Relaxed point defects in Ag2CdSiTe4 (Pc)

Each is one defect in a periodic cell, named by the atoms that it adds and removes. Nearby atoms may have rearranged, and its site needn't be the most stable one. Unless it was free, the lattice is the bulk crystal's, which may come from another functional.

One Ag vacancy (Ag23Cd12Si12Te48, charge -1), relaxed in r2SCAN:
95
Lattice="-7.3844 7.69 -8.9292 -7.3844 -7.69 -8.9292 -14.7244 7.69 8.8998" pbc="T T T"
Te -13.901 -0.99 -13.478
Ag -11.094 -1.132 -13.38
Si -14.824 1.373 -13.419
Te -17.317 1.609 -13.125
Te -13.919 2.506 -11.321
Cd -22.149 5.113 -11.253
Cd -14.925 5.204 -11.252
Ag -11.175 2.489 -11.1
Te -10.312 -2.531 -11.04
Te -17.727 4.916 -10.968
Te -10.279 5.146 -11.038
Te -17.696 1.041 -9.241
Te -10.174 0.999 -8.978
Ag -14.929 1.141 -8.997
Si -25.81 6.317 -8.969
Si -18.444 6.305 -8.984
Ag -7.392 -6.571 -8.938
Te -13.642 -1.355 -8.902
Si -11.106 -1.358 -8.921
Te -13.629 6.241 -8.923
Te -20.986 6.299 -8.935
Si -11.096 6.318 -8.933
Cd -18.44 2.406 -6.906
Te -10.302 -2.533 -6.816
Te -24.976 5.187 -6.845
Te -17.652 5.179 -6.834
Te -10.288 5.215 -6.781
Ag -14.824 -2.5 -6.655
Te -21.323 2.5 -6.65
Cd -11.145 2.462 -6.745
Ag -22.194 5.148 -6.714
Ag -14.878 5.158 -6.665
Ag -7.522 5.165 -6.651
Cd -11.116 -5.32 -6.635
Te -6.623 -5.148 -6.601
Ag -7.54 -2.489 -6.633
Te -13.996 2.496 -6.64
Te -6.592 2.522 -6.593
Te -21.236 6.681 -4.572
Te -13.858 6.703 -4.577
Ag -18.388 -1.125 -4.482
Te -13.833 -1.007 -4.519
Te -6.492 -1.009 -4.517
Si -14.76 1.344 -4.505
Si -22.122 1.364 -4.53
Te -17.296 1.431 -4.486
Si -7.395 1.352 -4.481
Ag -18.417 6.555 -4.478
Si -22.128 9.044 -4.515
Te -24.66 9.098 -4.46
Si -14.765 9.073 -4.496
Ag -3.681 -1.141 -4.447
Te -9.929 1.328 -4.445
Ag -11.028 6.75 -4.436
Te -17.301 9.11 -4.439
Ag -10.989 -1.27 -4.295
Te -13.694 10.186 -2.508
Te -21.314 2.51 -2.401
Te -13.935 2.525 -2.401
Te -6.574 2.515 -2.372
Te -21.315 10.193 -2.394
Cd -22.189 5.248 -2.334
Cd -14.784 5.272 -2.323
Cd -7.453 5.254 -2.3
Cd -22.161 12.939 -2.34
Ag -18.551 2.501 -2.224
Ag -11.169 2.502 -2.231
Ag -3.811 2.497 -2.153
Te -10.296 5.166 -2.157
Ag -18.557 10.185 -2.18
Te -17.639 5.155 -2.141
Te -17.631 12.828 -2.148
Ag -14.639 8.884 -0.206
Te -17.543 0.999 -0.099
Te -10.166 0.986 -0.105
Te -17.489 8.684 -0.092
Te -2.819 0.995 -0.024
Ag -14.732 1.15 -0.047
Ag -7.357 1.098 -0.012
Te -20.964 6.261 0.015
Si -18.428 6.334 -0.037
Te -13.595 6.284 0.032
Si -11.052 6.353 -0.032
Ag -22.097 8.8 -0.031
Te -20.962 13.955 0.014
Cd -18.506 2.447 2.137
Cd -11.091 2.448 2.132
Te -17.612 5.178 2.081
Te -10.222 5.184 2.075
Cd -18.462 10.139 2.136
Te -13.946 2.529 2.31
Te -6.59 2.523 2.295
Ag -14.845 5.174 2.255
Te -13.825 6.693 4.361
Te -17.273 9.101 4.486
